Relaxed structures: amorphous Ge32Si10Te58

A learned potential made each cell by melting and quenching, and DFT then relaxed it at 0 K.

A cell of the glass, with its volume free (Ge32Si10Te58), relaxed in r2SCAN+rVV10:
100
Lattice="14.8153 0 0 0 14.8153 0 0 0 14.8153" pbc="T T T"
Te 0.366 13.836 0.005
Te 9.56 5.021 0.071
Ge 7.913 13.959 0.446
Te 3.701 10.069 0.506
Si 8.036 3.122 0.601
Te 11.444 12.29 0.688
Ge 11.732 0.089 1.093
Ge 3.447 2.219 1.229
Ge 3.461 13.373 1.382
Te 0.736 9.516 1.581
Te 9.205 1.072 1.809
Ge 9.524 10.142 1.819
Te 12.221 3.491 1.932
Te 11.917 7.802 1.87
Te 6.063 3.577 1.972
Ge 14.129 0.17 2.108
Ge 7.81 12.103 2.102
Te 1.682 4.079 2.213
Ge 9.788 6.338 2.341
Te 7.651 8.049 2.486
Ge 12.752 11.017 2.666
Ge 1.588 11.898 2.652
Ge 14.467 2.563 2.89
Ge 4.975 9.995 2.911
Te 3.991 6.767 2.988
Te 2.803 0.494 3.168
Te 5.502 12.715 3.269
Ge 1.885 8.282 3.579
Ge 10.863 4.686 3.915
Te 14.157 13.055 3.911
Te 9.332 13.239 4.253
Te 10.518 10.735 4.356
Te 8.772 3.369 4.673
Te 2.898 10.484 4.668
Te 0.294 6.867 5.042
Te 14.596 2.835 5.492
Ge 4.363 6.706 5.586
Ge 12.253 3.897 5.902
Te 9.864 7.329 5.906
Te 10.67 1.788 6.078
Te 5.883 8.834 6.137
Ge 7.325 12.311 6.139
Te 5.62 4.512 6.248
Te 7.32 0.122 6.673
Ge 14.749 14.737 6.71
Ge 2.165 6.763 6.85
Te 1.048 12.276 7.006
Te 3.292 1.172 7.129
Te 12.172 13.889 7.066
Te 13.017 9.624 7.22
Si 7.823 7.801 7.343
Si 11.581 7.576 7.778
Te 12.741 5.326 8.072
Te 2.44 9.06 8.061
Si 5.229 14.696 8.055
Ge 6.938 5.741 8.229
Te 9.202 11.612 8.207
Te 1.682 4.628 8.252
Te 4.907 12.223 8.322
Ge 4.063 3.453 8.452
Si 0.084 9.498 8.928
Si 8.526 9.295 9.023
Te 8.54 3.972 9.119
Ge 1.757 13.434 9.319
Te 14.708 0.736 9.397
Si 12.514 14.246 9.54
Te 5.071 6.477 9.89
Te 10.398 0.856 9.956
Te 10.423 7.919 10.005
Ge 7.101 12.375 9.993
Ge 0.271 11.573 10.234
Te 5.991 0.926 10.309
Te 14.42 7.467 10.392
Ge 3.547 2.065 10.683
Te 6.825 9.785 10.775
Te 12.627 12.239 11.056
Ge 8.596 4.893 11.688
Ge 2.085 5.165 11.734
Si 6.115 5.353 11.912
Te 1.905 10.569 12.116
Ge 5.297 13.684 12.108
Te 2.664 14.642 12.138
Si 9.925 0.733 12.434
Te 0.306 3.172 12.53
Si 0.425 8.587 12.51
Te 4.271 3.697 12.792
Te 12.42 5.745 12.777
Te 7.917 2.409 12.865
Te 8.925 13.289 12.91
Te 9.457 8.914 13.216
Te 12.094 1.206 13.542
Te 13.349 9.857 13.585
Te 5.397 6.861 13.854
Te 1.6 6.846 13.964
Ge 11.727 7.873 14.064
Ge 1.702 1.326 14.213
Te 5.579 0.121 14.533
Ge 14.341 4.949 14.549
Te 6.331 10.815 14.481
Ge 7.335 8.389 14.652

A cell of the glass, with its volume free (Ge32Si10Te58), relaxed in r2SCAN+rVV10:
100
Lattice="14.7723 0 0 0 14.7723 0 0 0 14.7723" pbc="T T T"
Si 5.123 4.054 0.102
Ge 10.209 8.321 0.307
Ge 6.267 10.483 0.269
Ge 9.71 4.131 0.427
Si 6.162 2.049 0.668
Ge 13.052 13.463 0.952
Te 6.601 5.881 1.144
Te 7.501 12.884 1.129
Te 2.961 4.37 1.254
Te 12.187 10.82 1.289
Te 3.803 11.351 1.458
Ge 13.735 4.464 1.646
Te 12.314 6.897 2.054
Ge 1.489 1.284 2.402
Te 8.509 8.767 2.501
Te 0.852 13.395 2.667
Te 11.083 14.678 2.8
Ge 5.375 13.262 2.879
Te 9.994 4.041 3.012
Ge 8.638 11.479 3.07
Te 5.981 2.014 3.171
Ge 7.431 4.192 3.155
Te 0.655 8.99 3.152
Si 3.005 9.947 3.45
Ge 11.076 12.079 3.621
Te 13.88 2.221 3.699
Te 4.586 8.023 3.802
Ge 10.488 7.527 3.872
Te 6.647 11.718 4.691
Si 1.511 13.338 5.138
Te 3.049 4.303 5.21
Te 11.893 9.365 5.167
Ge 11.893 0.635 5.323
Te 6.87 5.391 5.343
Te 3.111 0.488 5.429
Te 9.264 1.54 5.37
Ge 0.454 3.734 5.427
Te 13.81 5.897 5.491
Ge 0.785 7.832 5.5
Te 3.071 11.325 5.588
Ge 3.079 6.918 5.655
Ge 9.149 6.59 5.851
Te 14.085 13.224 6.372
Te 8.025 8.876 6.467
Te 10.232 12.646 6.511
Si 10.195 10.109 6.941
Te 5.934 2.201 7.336
Te 0.158 2.31 7.622
Te 14.766 9.1 7.625
Ge 2.917 2.188 7.735
Te 10.573 5.313 7.674
Si 9.252 1.608 7.867
Te 4.213 7.721 7.859
Te 6.343 13.026 8.231
Te 11.661 1.478 8.428
Ge 8.764 13.992 8.351
Si 8.891 3.763 8.828
Te 6.486 4.582 8.871
Ge 2.187 8.911 9.004
Ge 14.435 12.451 9.015
Ge 0.047 4.654 9.071
Si 5.599 0.458 9.175
Te 10.867 9.477 9.242
Te 3.097 11.314 9.421
Te 2.754 4.483 9.616
Te 3.122 0.286 9.671
Ge 12.024 11.807 9.735
Te 7.397 7.204 10.57
Te 9.938 13.296 10.626
Te 14.111 14.544 10.655
Ge 11.594 0.768 11.033
Te 1.248 7.728 11.145
Te 6.937 0.979 11.247
Te 13.932 3.185 11.176
Te 9.608 3.562 11.269
Ge 4.736 6.838 11.526
Ge 2.95 2.841 11.762
Si 9.022 5.913 11.987
Te 12.997 10.684 12.022
Ge 3.265 11.232 12.028
Te 11.344 7.051 12.183
Ge 4.943 14.246 12.215
Te 5.298 4.247 12.378
Te 5.839 11.569 12.501
Ge 12.892 4.975 12.758
Te 2.001 13.304 12.925
Ge 2.385 9.155 13.001
Te 9.089 10.097 13.194
Si 11.162 11.402 13.75
Ge 1.576 3.785 13.8
Ge 14.577 12.202 13.789
Te 11.107 13.859 13.831
Te 4.45 7.942 14.015
Te 0.037 6.033 14.206
Ge 8.824 6.273 14.354
Te 8.506 1.845 14.582
Te 12.059 3.152 14.573
Te 0.396 1.53 14.659
Te 0.527 9.79 14.698
Te 4.593 0.212 14.77

A cell of the glass, with its volume free (Ge32Si10Te58), relaxed in r2SCAN+rVV10:
100
Lattice="14.8089 0 0 0 14.8089 0 0 0 14.8089" pbc="T T T"
Ge 7.597 5.093 0.051
Te 4.347 10.003 0.155
Te 9.683 6.68 0.341
Te 1.234 6.854 0.38
Te 6.972 14.185 0.42
Te 10.626 1.202 0.612
Te 9.502 11.809 0.585
Te 12.467 8.684 0.754
Ge 0.869 0.281 0.914
Ge 5.923 1.696 1.156
Te 12.927 4.184 1.417
Ge 5.292 8.025 1.532
Te 14.133 12.13 1.631
Te 2.001 2.679 1.664
Ge 4.528 12.371 1.749
Ge 1.969 9.456 2.102
Te 7.314 3.633 2.199
Ge 13.842 6.712 2.353
Te 7.621 8.333 2.76
Te 4.664 0.447 3.155
Te 3.526 7.534 3.32
Ge 10.164 13.036 3.304
Ge 0.892 13.527 3.334
Te 12.972 1.22 3.402
Si 13.456 10.977 3.742
Te 2.844 11.589 3.745
Ge 0.375 2.651 3.804
Te 11.003 10.543 3.945
Te 0.717 5.306 4.081
Te 10.088 4.911 4.202
Te 0.029 8.907 4.216
Te 11.886 7.017 4.437
Te 7.696 12.32 4.4
Si 6.738 14.62 4.571
Ge 8.031 6.491 4.655
Te 8.614 1.493 4.791
Te 4.542 3.744 4.969
Ge 12.042 14.149 5.048
Te 14.217 12.588 5.583
Te 1.471 1.562 6.013
Ge 6.3 5.287 5.988
Ge 13.886 6.294 6.175
Te 8.766 8.41 6.288
Te 12.809 3.886 6.634
Te 5.618 0.259 6.895
Te 5.002 7.338 7.066
Te 3.032 12.636 7.299
Ge 7.913 1.448 7.37
Ge 3.65 2.93 7.394
Te 11.854 0.399 7.492
Si 0.247 3.278 7.504
Te 1.936 5.187 7.696
Ge 7.361 3.88 7.795
Te 10.973 11.118 7.776
Te 6.814 11.174 8.07
Te 0.505 9.301 8.221
Si 9.59 0.008 8.448
Ge 9.404 7.152 8.477
Te 9.677 4.598 8.618
Ge 3.125 9.81 8.732
Ge 9.003 12.439 8.876
Ge 5.221 13.211 8.94
Te 11.991 7.415 8.975
Si 5.391 6.571 9.418
Te 14.303 2.24 9.648
Ge 2.096 13.263 9.635
Te 5.492 4.048 9.679
Ge 11.978 9.877 9.812
Te 14.352 13.166 9.871
Ge 1.21 6.106 10.227
Ge 14.331 10.542 10.247
Ge 5.9 9.931 10.359
Te 7.555 7.58 10.484
Te 3.256 0.653 10.608
Te 7.177 0.572 10.71
Si 9.667 0.58 10.7
Te 3.473 7.625 10.753
Te 3.207 11.358 11.017
Te 11.283 2.414 11.328
Si 8.965 11.897 11.258
Ge 1.301 2.171 11.508
Te 10.21 9.708 11.765
Te 2.491 4.438 11.961
Si 10.148 13.666 12.19
Te 13.056 5.633 12.374
Te 6.854 11.334 12.441
Te 0.602 9.666 12.501
Te 7.874 3.484 12.844
Te 12.491 12.969 12.77
Ge 4.836 14.542 13.042
Te 14.526 1.304 13.418
Si 10.198 2.894 13.54
Ge 14.079 7.722 13.699
Te 4.399 2.29 13.964
Ge 11.548 10.81 13.986
Ge 11.368 4.904 14.26
Te 5.461 6.426 14.266
Si 9.337 14.121 14.325
Ge 0.327 4.086 14.487
Te 2.763 13.412 14.638

A cell of the glass, with its volume free (Ge32Si10Te58), relaxed in r2SCAN+rVV10:
100
Lattice="14.8439 0 0 0 14.8439 0 0 0 14.8439" pbc="T T T"
Te 13.299 10.614 0.385
Si 0.298 12.418 0.485
Te 13.975 14.61 0.5
Te 11.146 7.144 0.702
Te 0.069 6.245 0.986
Te 6.017 13.435 1.132
Te 2.519 8.696 1.208
Te 7.685 2.501 1.308
Ge 4.395 10.638 1.321
Te 12.68 2.878 1.363
Te 4.609 5.103 1.5
Ge 6.614 6.777 1.724
Ge 0.387 3.696 1.803
Te 3.391 1.408 2.12
Si 5.88 0.913 2.158
Ge 10.416 4.882 2.424
Ge 13.226 7.772 2.546
Ge 5.884 8.998 2.525
Te 1.581 12.319 2.592
Te 9.997 14.106 2.694
Ge 0.502 0.011 2.84
Te 8.291 9.912 3.021
Ge 2.816 6.838 3.248
Si 8.732 1.389 3.357
Te 8.1 5.94 3.713
Te 12.015 6.022 4.3
Ge 7.384 12.348 4.275
Te 11.979 10.493 4.356
Te 6.607 0.683 4.579
Te 10.341 2.707 4.768
Te 4.715 8.097 4.755
Te 4.701 11.941 4.803
Te 13.489 14.235 4.834
Te 3.108 4.309 4.954
Te 0.435 7.409 5.033
Te 14.064 3.015 5.159
Ge 10.824 8.288 5.338
Ge 8.24 8.352 5.251
Te 2.596 0.256 5.491
Ge 0.747 4.995 5.995
Si 0.181 0.858 6.12
Ge 5.573 5.476 6.187
Te 0.997 10.983 6.521
Si 3.253 2.414 6.625
Ge 13.144 10.496 6.679
Te 8.03 11.418 6.824
Ge 2.29 8.534 6.904
Ge 9.048 3.121 7.221
Si 5.577 11.751 7.157
Te 5.683 2.598 7.352
Te 8.549 5.83 7.398
Te 12.065 8.326 7.665
Te 12.434 12.695 8.03
Te 8.362 0.205 8.393
Te 4.711 13.734 8.541
Te 0.167 0.582 8.639
Ge 1.798 2.623 8.583
Te 11.43 3.298 8.642
Te 0.513 4.902 8.592
Te 4.425 6.201 8.586
Te 4.702 9.896 8.691
Ge 11.035 0.457 8.812
Ge 1.074 10.819 9.214
Te 1.024 8.23 9.288
Si 5.039 3.955 9.414
Ge 3.313 11.91 9.78
Si 8.597 5.715 9.923
Ge 13.772 11.727 10.06
Te 8.256 8.116 10.538
Te 7.857 11.682 10.531
Te 3.37 2.488 10.633
Si 10.62 4.687 10.669
Si 8.417 14.142 10.709
Te 7.052 3.942 10.926
Te 12.466 6.317 11.038
Te 12.225 9.93 11.218
Te 10.81 14.513 11.406
Te 14.181 13.472 11.93
Te 3.477 13.106 12.125
Te 6.828 0.476 12.315
Te 14.493 2.679 12.318
Te 1.434 9.625 12.473
Te 10.23 3.417 12.828
Ge 5.684 7.485 12.754
Ge 9.709 7.714 12.847
Te 2.303 5.484 12.878
Ge 7.67 11.441 13.091
Ge 1.292 12.122 13.141
Ge 13.829 8.88 13.199
Ge 11.73 11.907 13.178
Te 5.451 10.074 13.603
Ge 12.645 3.789 13.766
Ge 13.006 6.269 13.825
Ge 7.754 13.71 14.104
Te 3.227 1.461 14.183
Ge 1.36 3.373 14.216
Te 7.659 6.278 14.19
Te 9.604 10.13 14.177
Ge 3.836 6.837 14.473
Te 10.21 14.449 14.818

A cell of the glass, with its volume free (Ge32Si10Te58), relaxed in r2SCAN+rVV10:
100
Lattice="14.8653 0 0 0 14.8653 0 0 0 14.8653" pbc="T T T"
Te 4.193 14.119 0.276
Te 8.584 13.775 0.438
Te 5.68 3.049 0.898
Te 1.871 1.475 1.138
Te 9.574 3.114 1.071
Ge 7.77 5.075 1.151
Te 11.732 11.315 1.198
Ge 3.096 4.072 1.351
Te 6.157 10.844 1.384
Te 4.873 7.043 1.614
Ge 6.372 13.466 1.886
Te 14.43 2.892 2.033
Ge 11.94 6.601 2.056
Te 9.432 7.491 2.262
Si 10.076 12.904 2.258
Ge 2.588 8.398 2.369
Te 2.177 12.302 2.677
Te 13.731 8.354 2.85
Ge 4.007 10.439 2.899
Te 11.355 14.651 3.563
Te 6.415 7.944 3.873
Ge 11.328 9.718 4.025
Te 9.177 1.382 4.092
Te 11.841 4.919 4.111
Te 8.908 11.48 4.136
Te 4.297 0.747 4.39
Te 0.16 14.721 4.375
Si 9.646 6.207 4.468
Ge 6.124 13.663 4.527
Ge 14.414 6.523 4.746
Te 4.006 4.664 4.753
Ge 2.5 13.694 4.85
Te 2.134 7.768 4.972
Te 13.142 11.431 5.036
Te 7.931 4.456 5.097
Te 4.992 11.156 5.228
Ge 5.98 6.162 5.791
Ge 8.041 14.686 5.867
Te 0.467 3.42 5.977
Ge 5.683 2.481 6.224
Te 9.747 8.089 6.201
Si 9.481 12.808 6.286
Ge 3.3 9.567 6.533
Si 14.839 0.983 6.573
Ge 11.884 13.018 6.674
Si 2.693 4.294 6.907
Te 13.724 7.756 7.129
Te 12.372 0.809 7.158
Si 2.667 13.129 7.218
Te 1.427 10.989 7.673
Si 11.395 7.037 7.876
Te 5.092 13.098 7.922
Te 7.602 1.294 8.007
Te 11.287 4.53 8.013
Te 8.492 11.487 8.213
Te 4.153 2.851 8.334
Ge 14.468 5.356 8.449
Ge 5.407 6.22 8.407
Te 5.243 9.028 8.408
Te 1.335 0.026 8.458
Te 2.204 6.184 8.46
Te 12.479 11.757 8.943
Ge 5.532 0.342 9.558
Te 7.855 6.437 9.588
Si 10.193 12.31 9.936
Te 10.877 8.255 10.008
Ge 12.973 14.555 10.022
Te 10.292 14.765 10.328
Te 13.612 2.569 10.609
Ge 13.493 8.794 10.613
Ge 4.153 9.594 10.75
Ge 11.708 4.656 10.805
Te 14.032 6.133 11.069
Te 3.334 12.033 11.116
Te 2.178 8.067 11.478
Si 7.35 5.095 11.609
Te 2.654 1.097 11.749
Te 6.7 13.877 11.713
Te 8.122 2.656 11.856
Te 4.869 4.812 11.937
Te 9.52 11.064 12.03
Ge 1.113 10.721 12.31
Ge 12.862 13.72 12.545
Te 5.939 8.992 12.559
Ge 4.927 0.436 12.926
Ge 13.934 2.137 13.176
Ge 5.837 2.713 13.194
Te 13.166 9.364 13.271
Ge 11.761 11.588 13.361
Ge 10.323 3.958 13.523
Te 8.634 6.235 13.512
Si 1.016 0.737 13.63
Ge 4.864 11.552 13.595
Ge 3.728 7.913 13.843
Te 1.879 5.1 13.99
Te 0.25 13.224 13.98
Te 11.899 0.797 14.088
Te 12.484 5.83 14.457
Ge 14.436 4.086 14.617
Te 2.564 10.315 14.617

A cell of the glass, with its volume free (Ge32Si10Te58), relaxed in r2SCAN+rVV10:
100
Lattice="14.8811 0 0 0 14.8811 0 0 0 14.8811" pbc="T T T"
Te 12.353 5.798 0.196
Ge 2.58 12.765 0.184
Ge 10.793 14.707 0.224
Si 10.881 11.095 0.39
Te 8.81 12.505 0.433
Te 12.738 12.809 0.531
Ge 10.159 7.217 0.687
Te 3.92 3.876 0.822
Te 5.003 12.85 1.164
Te 3.202 9.271 1.316
Te 14.469 2.888 1.537
Ge 0.808 0.219 1.838
Te 8.455 5.579 1.783
Ge 5.934 1.169 2.103
Te 10.925 9.275 2.215
Ge 2.926 5.864 2.356
Te 1.326 12.112 2.405
Te 10.774 1.177 2.826
Te 7.128 9.671 2.917
Te 3.182 0.987 3.039
Ge 4.671 9.019 3.44
Ge 3.624 13.133 3.574
Te 7.362 14.056 3.555
Ge 13.069 2.118 3.745
Ge 7.614 7.18 3.719
Te 1.413 4.256 3.952
Te 12.149 6.031 3.974
Te -0.001 8.959 4.006
Te 6.493 3.035 4.103
Te 11.796 12.054 4.066
Te 4.932 6.496 4.22
Ge 10.014 14.173 4.634
Te 14.273 0.216 5.088
Ge 9.532 3.49 5.227
Ge 3.167 2.713 5.422
Ge 12.124 3.791 5.352
Te 3.754 10.454 5.434
Ge 6.958 0.896 5.521
Ge 9.406 7.383 5.507
Ge 13.746 7.239 5.656
Si 1.325 9.87 5.93
Ge 0.929 5.732 6.221
Ge 0.953 1.907 6.439
Ge 10.96 11.288 6.422
Te 4.775 0.057 6.651
Te 8.292 11.394 6.796
Te 0.91 12.221 6.803
Te 9.194 1.381 6.87
Te 8.941 5.336 7.067
Ge 7.84 8.716 7.052
Te 14.091 3.873 7.262
Te 11.731 8.85 7.274
Te 3.369 4.61 7.72
Te 5.399 7.716 7.672
Te 0.933 8.33 7.959
Te 11.869 13.069 8.152
Ge 5.594 13.02 8.525
Si 14.05 11.905 8.625
Te 1.663 0.962 8.818
Ge 13.726 9.517 8.961
Te 6.054 2.698 9.053
Si 3.535 2.673 9.335
Te 3.629 10.462 9.26
Te 8.053 13.999 9.45
Te 8.577 8.316 9.62
Te 10.818 3.093 9.686
Ge 8.313 11.089 10.005
Si 6.139 7.817 10.117
Te 11.68 6.64 10.402
Te 2.794 6.878 10.579
Te 4.099 14.157 10.606
Ge 7.352 1.223 10.838
Ge 2.402 12.138 10.822
Te 14.786 12.955 10.776
Ge 13.655 8.109 11.117
Te 14.837 3.986 11.231
Te 10.771 11.328 11.272
Ge 12.288 4.37 11.432
Te 6.519 5.735 11.533
Ge 4.704 9.336 11.47
Si 9.512 2.045 11.555
Ge 0.551 6.435 11.847
Te 3.325 2.908 11.872
Si 4.093 5.284 12.015
Te 10.938 0.042 12.058
Te 6.686 11.027 12.29
Ge 8.76 13.216 12.578
Ge 5.049 13.15 12.968
Te 2.541 10.923 13.15
Te 6.729 0.417 13.272
Si 10.97 9.864 13.293
Te 9.156 8.141 13.363
Te 13.463 9.385 13.352
Te 9.112 3.487 13.62
Si 11.585 3.877 13.696
Te 1.699 0.103 14.129
Si 3.594 5.874 14.208
Te 12.98 1.768 14.269
Te 1.181 6.66 14.399
Te 5.127 7.82 14.757
